Relaxed structures from a DFT study of As on Zr's site in HfZrO4 (P21)

They can include metastable forms and reference structures, such as a clean host or a free molecule. Learned potentials proposed many of the starting structures, and made any amorphous part.

A periodic cell (AsHf16O64Zr15, charge +1), relaxed in HSE06:
96
Lattice="-0.0046 0 10.5321 10.0993 0 5.2652 -0.0023 10.1551 5.266" pbc="T T T"
O 2.174 0.817 1.926
As 1.3 2.387 2.257
O 2.567 3.162 3.264
O 0.284 1.544 3.595
O 5.232 1.244 3.816
O 0.173 6.396 3.856
O 2.89 0.691 4.538
O 7.9 0.714 4.508
O 2.832 5.814 4.544
Hf 3.805 2.479 5.105
Hf 1.164 5.097 5.482
O 2.198 3.302 5.991
O 7.293 3.333 5.995
O 2.228 8.419 6
O 4.868 1.263 6.445
O 10.047 1.354 6.398
O 4.856 6.335 6.457
O 4.868 3.798 6.692
O 7.284 0.781 7.115
O 2.221 0.737 7.169
O 7.205 5.78 7.183
O 2.178 5.852 7.216
Zr 1.2 2.517 7.747
Zr 6.232 2.561 7.726
Zr 1.169 7.648 7.735
Zr 6.261 7.569 7.735
Zr 8.951 0.074 8.019
Zr 8.929 5.046 8.142
Zr 3.846 5.075 8.069
Zr 3.904 10.111 8.054
O 7.875 3.269 8.628
O 2.866 8.337 8.618
O 7.919 8.368 8.598
O 2.83 3.287 8.666
O 0.141 1.259 9.034
O 5.252 1.258 9.097
O 5.187 6.341 9.108
O 0.187 6.376 9.138
O 5.225 3.801 9.327
O 5.226 8.868 9.326
O 0.197 8.985 9.296
O 0.083 3.809 9.489
O 10.016 4.008 9.631
O 2.869 0.732 9.794
O 7.982 0.73 9.773
O 7.838 5.905 9.799
O 2.844 5.773 9.866
Hf 3.909 2.503 10.346
Hf 8.89 2.562 10.397
Hf 3.867 7.587 10.368
Hf 8.915 7.633 10.354
Hf 6.216 5.087 10.694
Hf 1.243 10.124 10.7
Hf 6.216 10.128 10.689
Hf 1.176 5.035 10.761
O 7.244 8.369 11.247
O 2.142 3.103 11.274
O 7.221 3.314 11.255
O 2.207 8.359 11.251
O 9.969 1.249 11.637
O 4.876 1.234 11.713
O 4.856 6.333 11.749
O 9.89 6.375 11.76
O 4.809 3.786 11.946
O 9.931 8.942 11.914
O 4.892 8.872 11.955
O 9.943 3.794 12.13
O 0.125 3.741 12.319
O 7.266 0.783 12.395
O 2.189 5.827 12.445
O 7.221 5.799 12.45
Zr 6.193 2.539 12.978
Zr 1.182 7.599 13.013
Zr 6.267 7.604 13.015
Zr 3.833 5.089 13.318
Zr 3.888 10.129 13.318
Zr 8.899 5.096 13.375
O 7.827 3.296 13.905
O 2.862 8.346 13.886
O 7.948 8.379 13.862
O 5.203 6.327 14.369
O 5.071 3.777 14.589
O 0.185 8.899 14.564
O 5.245 8.868 14.598
O 7.856 5.882 15.077
Hf 8.829 2.465 15.579
Hf 3.872 7.601 15.627
Hf 8.936 7.628 15.612
Hf 1.188 10.133 15.883
Hf 6.274 10.134 15.944
Hf 6.204 5.072 15.966
O 7.282 8.381 16.519
O 9.878 6.267 17.003
O 9.942 8.848 17.195
O 4.911 8.868 17.216
Zr 8.908 10.127 18.523

A periodic cell (AsHf16O64Zr15, charge -1), relaxed in HSE06:
96
Lattice="-0.0046 0 10.5321 10.0993 0 5.2652 -0.0023 10.1551 5.266" pbc="T T T"
O 2.228 0.823 1.909
As 1.547 2.49 2.338
O 2.987 3.149 3.247
O 0.182 6.396 3.842
O 5.25 1.27 3.853
O 0.135 1.212 3.98
O 0.023 3.94 4.184
O 7.891 0.726 4.54
O 2.856 5.789 4.544
O 2.88 0.71 4.561
Hf 3.875 2.52 5.108
Hf 1.141 0.037 5.426
Hf 6.24 0.002 5.449
Hf 1.143 5.088 5.427
O 7.162 3.223 5.936
O 2.179 3.271 5.934
O 2.199 8.391 5.988
O 9.849 1.213 6.421
O 4.846 1.261 6.469
O 4.858 6.344 6.46
O 4.841 3.808 6.684
O 2.166 0.73 7.182
O 7.21 0.714 7.193
O 2.171 5.815 7.187
O 7.214 5.779 7.184
Zr 6.228 2.536 7.719
Zr 1.171 2.558 7.737
Zr 1.173 7.623 7.734
Zr 6.248 7.592 7.736
Zr 8.962 0.063 8.073
Zr 8.951 5.039 8.057
Zr 3.849 5.084 8.068
Zr 3.915 10.146 8.098
O 7.899 3.249 8.589
O 2.878 3.264 8.62
O 2.871 8.35 8.605
O 7.92 8.354 8.595
O 0.175 1.292 9.123
O 5.198 1.271 9.108
O 0.159 6.343 9.117
O 5.201 6.351 9.108
O 0.217 3.809 9.288
O 5.241 3.814 9.319
O 0.199 8.866 9.313
O 5.232 8.885 9.34
O 2.835 0.745 9.82
O 7.851 0.75 9.808
O 2.833 5.811 9.826
O 7.865 5.874 9.804
Hf 3.905 2.525 10.334
Hf 8.94 2.54 10.349
Hf 8.912 7.623 10.346
Hf 3.849 7.612 10.365
Hf 1.126 0.018 10.689
Hf 1.102 5.09 10.713
Hf 6.232 5.086 10.691
O 7.244 3.302 11.246
O 2.184 8.355 11.239
O 7.234 8.353 11.236
O 2.185 3.245 11.261
O 4.862 1.271 11.735
O 4.852 6.349 11.733
O 9.894 6.361 11.734
O 9.887 1.305 11.792
O 4.866 3.817 11.926
O 9.934 3.826 11.988
O 4.864 8.882 11.963
O 9.932 8.885 11.954
O 7.209 0.738 12.446
O 2.159 5.781 12.454
O 7.212 5.808 12.454
Zr 6.232 2.558 12.991
Zr 1.159 7.646 12.982
Zr 6.241 7.634 13.005
Zr 8.901 0.04 13.335
Zr 3.874 5.104 13.307
Zr 8.907 5.079 13.327
Zr 3.84 10.15 13.328
O 7.912 3.277 13.883
O 2.861 8.329 13.881
O 7.917 8.36 13.873
O 5.217 6.359 14.37
O 5.21 3.823 14.584
O 0.173 8.917 14.582
O 5.212 8.887 14.608
O 7.886 5.833 15.087
Hf 3.855 7.607 15.633
Hf 8.911 7.635 15.612
Hf 8.934 2.563 15.658
Hf 6.219 5.064 15.968
Hf 6.219 10.148 15.966
O 7.231 8.353 16.504
O 9.711 3.955 17.018
O 9.928 6.428 17.003
O 4.873 8.875 17.236
O 9.904 8.933 17.197

A periodic cell (AsHf16O64Zr15, net moment 1 μB), relaxed in HSE06:
96
Lattice="-0.0046 0 10.5321 10.0993 0 5.2652 -0.0023 10.1551 5.266" pbc="T T T"
O 2.206 0.778 1.943
As 1.492 2.359 2.329
O 2.822 3.107 3.267
O 0.172 6.399 3.843
O 0.248 1.329 3.853
O 5.262 1.266 3.86
O 0.033 3.944 4.174
O 2.843 5.795 4.538
O 2.903 0.685 4.57
O 7.925 0.723 4.564
Hf 3.852 2.501 5.128
Hf 1.174 0.032 5.428
Hf 6.249 0.001 5.449
Hf 1.139 5.099 5.43
O 7.162 3.235 5.933
O 2.177 3.282 5.958
O 2.202 8.396 5.985
O 4.856 1.262 6.479
O 9.952 1.286 6.453
O 4.852 6.34 6.457
O 4.831 3.804 6.691
O 2.18 0.739 7.186
O 7.233 0.731 7.189
O 2.161 5.825 7.193
O 7.203 5.771 7.176
Zr 1.163 2.564 7.733
Zr 6.224 2.553 7.722
Zr 1.173 7.637 7.728
Zr 6.255 7.577 7.734
Zr 8.96 0.069 8.055
Zr 8.946 5.048 8.058
Zr 3.836 5.084 8.074
Zr 3.95 10.121 8.105
O 7.896 3.254 8.595
O 2.876 8.336 8.606
O 7.918 8.365 8.592
O 2.852 3.264 8.656
O 0.17 1.293 9.106
O 5.219 1.274 9.125
O 5.19 6.348 9.11
O 0.162 6.368 9.124
O 0.189 3.822 9.299
O 5.23 3.809 9.322
O 0.194 8.922 9.307
O 5.237 8.881 9.342
O 2.851 0.729 9.831
O 7.936 0.735 9.815
O 2.829 5.787 9.847
O 7.851 5.877 9.8
Hf 3.902 2.514 10.341
Hf 8.902 7.625 10.341
Hf 8.933 2.571 10.35
Hf 3.847 7.603 10.368
Hf 1.089 5.09 10.722
Hf 6.217 5.088 10.69
O 7.227 3.3 11.241
O 2.183 8.36 11.239
O 7.231 8.353 11.24
O 2.108 3.152 11.31
O 4.859 1.257 11.745
O 9.912 1.304 11.737
O 4.837 6.343 11.745
O 9.887 6.376 11.739
O 4.821 3.802 11.931
O 9.925 8.915 11.934
O 9.915 3.83 11.989
O 4.87 8.882 11.964
O 7.22 0.756 12.444
O 2.141 5.776 12.452
O 7.201 5.803 12.451
Zr 6.217 2.561 12.991
Zr 1.158 7.642 12.985
Zr 6.242 7.629 13.01
Zr 8.904 0.035 13.318
Zr 3.848 5.111 13.305
Zr 8.898 5.098 13.332
Zr 3.854 10.144 13.329
O 7.884 3.295 13.892
O 2.864 8.33 13.876
O 7.926 8.37 13.862
O 5.207 6.35 14.367
O 5.125 3.809 14.578
O 0.175 8.914 14.569
O 5.225 8.887 14.61
O 7.877 5.847 15.084
Hf 8.924 2.574 15.648
Hf 3.86 7.607 15.631
Hf 8.916 7.652 15.609
Hf 1.136 10.153 15.916
Hf 6.205 5.061 15.959
Hf 6.245 10.149 15.966
O 7.244 8.364 16.508
O 9.911 6.418 17.001
O 9.754 3.915 17.075
O 4.892 8.871 17.232
O 9.915 8.932 17.197

A periodic cell (AsHf16O64Zr15, charge +1), relaxed in DD-RSH-CAM:
96
Lattice="-0.0046 0 10.5321 10.0993 0 5.2652 -0.0023 10.1551 5.266" pbc="T T T"
O 2.189 0.855 1.922
As 1.3 2.39 2.253
O 2.535 3.166 3.266
O 0.277 1.558 3.554
O 5.213 1.232 3.792
O 0.156 6.393 3.836
O 2.879 0.695 4.531
O 7.87 0.725 4.478
O 2.813 5.827 4.527
Hf 3.802 2.461 5.105
Hf 1.169 5.085 5.487
O 2.221 3.319 6.006
O 7.314 3.347 6.011
O 2.25 8.446 6.018
O 4.889 1.254 6.425
O 10.066 1.368 6.368
O 4.877 6.328 6.437
O 4.891 3.79 6.718
O 7.313 0.806 7.092
O 2.249 0.758 7.15
O 7.229 5.803 7.165
O 2.205 5.88 7.196
Zr 1.208 2.501 7.747
Zr 6.237 2.546 7.729
Zr 1.171 7.637 7.735
Zr 6.264 7.555 7.737
Zr 8.955 0.071 8.013
Zr 8.929 5.037 8.14
Zr 3.843 5.057 8.066
Zr 3.892 10.097 8.05
O 7.851 3.296 8.645
O 2.841 8.356 8.639
O 7.897 8.387 8.614
O 2.808 3.305 8.681
O 0.121 1.253 9.006
O 5.235 1.249 9.077
O 5.172 6.331 9.087
O 0.166 6.378 9.111
O 5.202 8.862 9.348
O 0.179 8.985 9.316
O 5.205 3.79 9.352
O 0.055 3.814 9.521
O 7.963 0.753 9.75
O 9.985 4.024 9.658
O 2.846 0.751 9.776
O 2.826 5.789 9.849
O 7.82 5.917 9.78
Hf 3.894 2.487 10.354
Hf 8.885 2.551 10.398
Hf 3.863 7.566 10.371
Hf 8.91 7.617 10.355
Hf 6.223 5.072 10.693
Hf 1.256 10.101 10.702
Hf 6.22 10.109 10.686
Hf 1.18 5.02 10.763
O 2.149 3.124 11.291
O 7.24 3.327 11.274
O 2.231 8.368 11.276
O 7.262 8.383 11.263
O 9.991 1.245 11.609
O 4.894 1.224 11.69
O 4.874 6.32 11.73
O 9.911 6.374 11.74
O 9.948 8.942 11.934
O 4.823 3.772 11.967
O 4.91 8.863 11.981
O 9.966 3.792 12.154
O 7.288 0.804 12.37
O 0.149 3.736 12.35
O 2.213 5.838 12.433
O 7.248 5.821 12.434
Zr 6.195 2.52 12.981
Zr 1.185 7.581 13.018
Zr 6.274 7.589 13.02
Zr 3.832 5.069 13.321
Zr 3.887 10.114 13.319
Zr 8.899 5.083 13.376
O 7.801 3.319 13.92
O 2.837 8.368 13.907
O 7.927 8.409 13.877
O 5.186 6.319 14.346
O 5.051 3.772 14.612
O 0.167 8.896 14.586
O 5.226 8.858 14.62
O 7.835 5.903 15.059
Hf 8.82 2.446 15.573
Hf 3.867 7.586 15.633
Hf 8.936 7.614 15.612
Hf 1.188 10.131 15.889
Hf 6.276 10.116 15.941
Hf 6.209 5.056 15.965
O 7.306 8.4 16.535
O 9.898 6.258 16.985
O 9.959 8.838 17.215
O 4.928 8.858 17.241
Zr 8.901 10.111 18.517

A periodic cell (AsHf16O64Zr15, charge -1), relaxed in DD-RSH-CAM:
96
Lattice="-0.0046 0 10.5321 10.0993 0 5.2652 -0.0023 10.1551 5.266" pbc="T T T"
O 2.264 0.867 1.893
As 1.595 2.5 2.327
O 2.993 3.161 3.241
O 5.233 1.263 3.832
O 0.161 6.388 3.817
O 0.104 1.183 3.988
O 2.862 0.726 4.548
O 7.871 0.748 4.521
O 2.841 5.801 4.524
Hf 3.872 2.507 5.108
Hf 1.137 0.026 5.426
Hf 1.149 5.076 5.43
O 2.195 3.286 5.943
O 7.171 3.232 5.952
O 2.217 8.411 6.006
O 9.849 1.193 6.402
O 4.876 6.336 6.44
O 4.862 1.255 6.45
O 4.854 3.798 6.706
O 7.225 0.732 7.181
O 2.184 0.754 7.168
O 2.193 5.838 7.173
O 7.238 5.8 7.173
Zr 1.173 2.548 7.749
Zr 6.234 2.522 7.723
Zr 1.179 7.612 7.743
Zr 6.257 7.578 7.741
Zr 8.959 0.055 8.071
Zr 8.946 5.02 8.054
Zr 3.846 5.075 8.063
Zr 3.912 10.132 8.096
O 2.862 3.285 8.632
O 7.881 3.272 8.601
O 2.854 8.371 8.618
O 7.9 8.377 8.61
O 0.161 1.28 9.108
O 5.173 1.263 9.082
O 0.143 6.326 9.095
O 5.185 6.344 9.085
O 0.209 3.794 9.3
O 5.228 3.805 9.336
O 0.186 8.845 9.329
O 5.21 8.883 9.363
O 10.093 3.941 9.475
O 2.815 0.762 9.804
O 7.816 0.776 9.787
O 2.813 5.828 9.809
O 7.844 5.891 9.789
Hf 3.906 2.507 10.329
Hf 8.905 7.609 10.346
Hf 8.928 2.52 10.352
Hf 3.84 7.598 10.364
Hf 1.126 0.005 10.687
Hf 1.1 5.083 10.704
Hf 6.234 5.072 10.69
Hf 6.247 10.148 10.712
O 2.202 3.258 11.282
O 7.263 3.318 11.265
O 2.203 8.372 11.258
O 7.253 8.369 11.254
O 4.884 1.265 11.713
O 4.866 6.343 11.716
O 9.91 6.355 11.716
O 9.9 1.304 11.788
O 4.883 3.809 11.946
O 9.954 3.821 12.009
O 4.881 8.874 11.988
O 9.951 8.876 11.98
O 7.228 0.76 12.435
O 2.176 5.797 12.439
O 7.231 5.83 12.441
Zr 6.237 2.547 12.998
Zr 1.16 7.634 12.984
Zr 6.246 7.625 13.012
Zr 8.898 0.031 13.332
Zr 3.879 5.102 13.297
Zr 8.902 5.063 13.321
Zr 3.83 10.134 13.322
O 7.895 3.298 13.894
O 2.839 8.348 13.895
O 7.899 8.383 13.884
O 5.202 6.355 14.348
O 5.196 3.821 14.603
O 0.155 8.911 14.604
O 5.193 8.882 14.63
O 7.872 5.846 15.071
Hf 3.847 7.595 15.637
Hf 8.902 7.621 15.613
Hf 8.931 2.555 15.662
Hf 6.228 5.05 15.969
Hf 6.224 10.132 15.967
O 7.25 8.368 16.521
O 9.709 3.959 17.017
O 9.955 6.432 16.977
O 9.922 8.931 17.223
O 4.892 8.866 17.264

A periodic cell (AsHf16O64Zr15, net moment 1 μB), relaxed in DD-RSH-CAM:
96
Lattice="-0.0046 0 10.5321 10.0993 0 5.2652 -0.0023 10.1551 5.266" pbc="T T T"
O 2.231 0.804 1.934
As 1.507 2.354 2.324
O 2.798 3.12 3.276
O 0.241 1.324 3.827
O 5.246 1.258 3.839
O 0.15 6.393 3.818
O 0.003 3.954 4.2
O 7.906 0.746 4.548
O 2.825 5.809 4.522
O 2.891 0.699 4.559
Hf 3.846 2.486 5.13
Hf 1.181 0.02 5.428
Hf 1.142 5.087 5.432
O 2.195 3.304 5.974
O 7.177 3.253 5.95
O 2.221 8.415 6.001
O 9.973 1.274 6.431
O 4.87 6.333 6.436
O 4.875 1.254 6.46
O 4.848 3.798 6.713
O 2.204 0.763 7.171
O 7.258 0.755 7.172
O 2.184 5.849 7.177
O 7.223 5.795 7.158
Zr 1.166 2.55 7.739
Zr 6.227 2.541 7.724
Zr 1.178 7.625 7.732
Zr 6.261 7.563 7.737
Zr 8.961 0.059 8.051
Zr 8.937 5.035 8.053
Zr 3.831 5.07 8.072
Zr 3.948 10.103 8.108
O 7.871 3.279 8.611
O 2.857 8.355 8.622
O 7.895 8.388 8.609
O 2.833 3.284 8.67
O 0.154 1.283 9.086
O 5.2 1.266 9.103
O 5.172 6.341 9.088
O 0.144 6.359 9.1
O 0.17 3.812 9.316
O 5.211 3.801 9.342
O 0.178 8.915 9.326
O 5.215 8.876 9.366
O 2.833 0.747 9.817
O 7.919 0.755 9.797
O 2.811 5.805 9.831
O 7.826 5.897 9.784
Hf 3.896 2.498 10.343
Hf 8.895 7.609 10.342
Hf 8.926 2.56 10.353
Hf 3.84 7.588 10.372
Hf 1.091 5.076 10.718
Hf 6.221 5.075 10.689
Hf 6.254 10.145 10.714
O 2.117 3.164 11.328
O 7.244 3.318 11.259
O 2.203 8.379 11.257
O 7.25 8.372 11.256
O 4.877 1.246 11.725
O 9.931 1.298 11.716
O 4.852 6.331 11.727
O 9.905 6.37 11.72
O 4.837 3.79 11.953
O 9.933 3.824 12.011
O 4.889 8.874 11.989
O 9.944 8.907 11.956
O 7.242 0.777 12.428
O 2.162 5.793 12.437
O 7.222 5.826 12.435
Zr 6.223 2.544 12.994
Zr 1.161 7.627 12.986
Zr 6.247 7.617 13.012
Zr 8.899 0.023 13.317
Zr 3.847 5.096 13.303
Zr 8.892 5.082 13.329
Zr 3.849 10.13 13.326
O 7.861 3.317 13.909
O 2.84 8.353 13.892
O 7.906 8.395 13.876
O 5.189 6.344 14.343
O 5.109 3.804 14.6
O 0.156 8.903 14.589
O 5.207 8.88 14.631
O 7.859 5.867 15.066
Hf 3.853 7.593 15.631
Hf 8.911 7.64 15.608
Hf 8.921 2.563 15.655
Hf 1.14 10.136 15.912
Hf 6.21 5.05 15.956
Hf 6.251 10.135 15.964
O 7.265 8.383 16.524
O 9.933 6.416 16.976
O 9.761 3.914 17.087
O 9.933 8.926 17.22
O 4.911 8.863 17.257
